Relaxed structures from a DFT study of SiCl4 adsorbed on Ni-terminated δ-Ni2Si(100) (axes b < a < c)

They can include metastable forms and reference structures, such as a clean host or a free molecule. Learned potentials proposed many of the starting structures, and made any amorphous part.

A slab (Cl4Ni48Si25), relaxed in rev-vdW-DF2 with the first 32 atoms held:
77
Lattice="10.2355 0 0 -0.551 10.2207 0 0 0 25" pbc="T T F"
Ni 0.311 1.679 6
Ni 7.85 4.234 6
Ni 5.154 6.789 6
Ni 2.457 9.344 6
Ni 4.737 0.949 6.646
Ni 2.041 3.504 6.646
Ni 9.58 6.059 6.646
Ni 6.883 8.614 6.646
Si 9.008 0.055 6.872
Si 6.311 2.61 6.872
Si 3.615 5.165 6.872
Si 0.918 7.72 6.872
Si 2.542 1.332 7.232
Si -0.155 3.887 7.232
Si 7.384 6.443 7.232
Si 4.687 8.998 7.232
Ni 8.507 2.226 7.459
Ni 5.81 4.782 7.459
Ni 3.114 7.337 7.459
Ni 0.417 9.892 7.459
Ni 6.777 0.401 8.104
Ni 4.081 2.956 8.104
Ni 1.384 5.511 8.104
Ni 8.923 8.067 8.104
Ni 0.762 2.154 8.508
Ni 8.3 4.709 8.508
Ni 5.604 7.264 8.508
Ni 2.907 9.819 8.508
Ni 9.268 0.329 9.154
Ni 6.571 2.884 9.154
Ni 3.874 5.439 9.154
Ni 1.178 7.994 9.154
Si 4.997 1.223 9.347
Si 2.306 3.773 9.34
Si 9.838 6.332 9.304
Si 7.138 8.894 9.34
Si 8.732 2.463 9.79
Si 6.034 5.019 9.79
Si 3.339 7.571 9.786
Si 0.639 10.13 9.786
Ni 2.776 1.577 9.928
Ni 0.082 4.133 9.9
Ni 7.617 6.692 9.9
Ni 4.92 9.245 9.928
Ni 7.193 0.845 10.537
Ni 4.501 3.395 10.537
Ni 1.804 5.93 10.577
Ni 9.319 8.508 10.577
Ni 0.353 1.726 11.041
Ni 5.199 6.834 11.041
Ni 2.499 9.389 11.039
Ni 7.88 4.266 11.052
Ni 9.555 6.033 11.522
Ni 4.721 0.931 11.577
Ni 2.016 3.488 11.573
Ni 6.869 8.589 11.573
Si 0.863 7.662 12.125
Ni 8.485 2.189 12.223
Si -0.176 3.877 12.211
Ni 5.774 4.758 12.223
Si 7.375 6.421 12.212
Ni 3.102 7.314 12.21
Ni 0.395 9.879 12.21
Si 2.531 1.323 12.259
Si 6.25 2.545 12.288
Si 3.535 5.092 12.274
Si 4.679 8.986 12.259
Si 8.388 10.192 12.274
Ni 6.743 0.364 12.899
Ni 4.046 2.92 12.899
Ni 1.322 5.501 12.957
Ni 8.916 8.004 12.957
Cl 1.265 5.632 15.277
Cl 9.05 7.954 15.277
Cl 8.279 4.686 15.386
Si 9.605 6.085 15.991
Cl 9.713 6.199 18.019

A slab (Cl4Ni48Si25), relaxed in rev-vdW-DF2 with the first 32 atoms held:
77
Lattice="10.2355 0 0 -0.551 10.2207 0 0 0 25" pbc="T T F"
Ni 0.311 1.679 6
Ni 7.85 4.234 6
Ni 5.154 6.789 6
Ni 2.457 9.344 6
Ni 4.737 0.949 6.646
Ni 2.041 3.504 6.646
Ni 9.58 6.059 6.646
Ni 6.883 8.614 6.646
Si 9.008 0.055 6.872
Si 6.311 2.61 6.872
Si 3.615 5.165 6.872
Si 0.918 7.72 6.872
Si 2.542 1.332 7.232
Si -0.155 3.887 7.232
Si 7.384 6.443 7.232
Si 4.687 8.998 7.232
Ni 8.507 2.226 7.459
Ni 5.81 4.782 7.459
Ni 3.114 7.337 7.459
Ni 0.417 9.892 7.459
Ni 6.777 0.401 8.104
Ni 4.081 2.956 8.104
Ni 1.384 5.511 8.104
Ni 8.923 8.067 8.104
Ni 0.762 2.154 8.508
Ni 8.3 4.709 8.508
Ni 5.604 7.264 8.508
Ni 2.907 9.819 8.508
Ni 9.268 0.329 9.154
Ni 6.571 2.884 9.154
Ni 3.874 5.439 9.154
Ni 1.178 7.994 9.154
Si 4.997 1.223 9.349
Si 2.306 3.773 9.34
Si 9.838 6.332 9.303
Si 7.137 8.893 9.339
Si 8.731 2.464 9.79
Si 6.035 5.019 9.79
Si 3.341 7.571 9.783
Si 0.639 10.131 9.783
Ni 2.776 1.578 9.931
Ni 0.082 4.133 9.902
Ni 7.616 6.692 9.902
Ni 4.92 9.245 9.931
Ni 7.194 0.846 10.538
Ni 4.503 3.396 10.538
Ni 1.804 5.93 10.575
Ni 9.318 8.508 10.575
Ni 0.352 1.73 11.039
Ni 5.202 6.832 11.039
Ni 2.499 9.389 11.038
Ni 7.881 4.267 11.053
Ni 9.552 6.03 11.52
Ni 4.72 0.931 11.581
Ni 2.017 3.49 11.574
Ni 6.871 8.589 11.574
Si 0.864 7.663 12.104
Ni 8.485 2.193 12.226
Si -0.174 3.877 12.217
Ni 5.778 4.758 12.226
Si 7.375 6.423 12.217
Ni 3.105 7.314 12.201
Ni 0.395 9.882 12.201
Si 2.53 1.325 12.26
Si 6.247 2.542 12.29
Si 3.539 5.093 12.266
Si 4.681 8.985 12.26
Si 8.389 10.196 12.266
Ni 6.744 0.363 12.901
Ni 4.044 2.921 12.901
Ni 1.327 5.504 12.954
Ni 8.918 8.009 12.954
Cl 1.145 5.506 15.277
Cl 8.93 7.828 15.278
Cl 1.912 8.77 15.553
Si 0.563 7.346 16.038
Cl 0.38 7.153 18.054

A slab (Cl4Ni48Si25), relaxed in rev-vdW-DF2 with the first 32 atoms held:
77
Lattice="10.2355 0 0 -0.551 10.2207 0 0 0 25" pbc="T T F"
Ni 0.311 1.679 6
Ni 7.85 4.234 6
Ni 5.154 6.789 6
Ni 2.457 9.344 6
Ni 4.737 0.949 6.646
Ni 2.041 3.504 6.646
Ni 9.58 6.059 6.646
Ni 6.883 8.614 6.646
Si 9.008 0.055 6.872
Si 6.311 2.61 6.872
Si 3.615 5.165 6.872
Si 0.918 7.72 6.872
Si 2.542 1.332 7.232
Si -0.155 3.887 7.232
Si 7.384 6.443 7.232
Si 4.687 8.998 7.232
Ni 8.507 2.226 7.459
Ni 5.81 4.782 7.459
Ni 3.114 7.337 7.459
Ni 0.417 9.892 7.459
Ni 6.777 0.401 8.104
Ni 4.081 2.956 8.104
Ni 1.384 5.511 8.104
Ni 8.923 8.067 8.104
Ni 0.762 2.154 8.508
Ni 8.3 4.709 8.508
Ni 5.604 7.264 8.508
Ni 2.907 9.819 8.508
Ni 9.268 0.329 9.154
Ni 6.571 2.884 9.154
Ni 3.874 5.439 9.154
Ni 1.178 7.994 9.154
Si 4.995 1.225 9.347
Si 2.302 3.776 9.347
Si 9.844 6.331 9.329
Si 7.14 8.893 9.329
Si 8.733 2.465 9.787
Si 6.034 5.018 9.791
Si 3.34 7.575 9.787
Si 0.637 10.124 9.792
Ni 2.773 1.576 9.928
Ni 0.081 4.132 9.923
Ni 7.62 6.691 9.899
Ni 4.919 9.246 9.923
Ni 7.19 0.847 10.536
Ni 4.496 3.395 10.538
Ni 1.807 5.948 10.536
Ni 9.328 8.495 10.587
Ni 0.348 1.72 11.043
Ni 7.889 4.273 11.046
Ni 5.19 6.83 11.046
Ni 2.496 9.383 11.042
Ni 4.714 0.926 11.577
Ni 2.019 3.48 11.577
Ni 9.555 6.038 11.556
Ni 6.862 8.589 11.555
Ni 8.478 2.195 12.218
Ni 5.78 4.75 12.213
Si 7.369 6.427 12.208
Ni 3.083 7.306 12.218
Si 0.846 7.648 12.239
Ni 0.394 9.868 12.214
Si 8.389 10.2 12.238
Si 2.526 1.316 12.259
Si 6.241 2.536 12.293
Si -0.176 3.872 12.251
Si 3.545 5.091 12.293
Si 4.673 8.976 12.251
Ni 6.742 0.355 12.891
Ni 4.042 2.915 12.906
Ni 1.34 5.473 12.891
Ni 8.882 8.024 12.979
Cl 8.947 8.098 15.306
Cl 8.163 4.852 15.565
Cl 5.744 7.153 15.562
Si 7.634 6.718 16.155
Cl 7.817 6.914 18.171
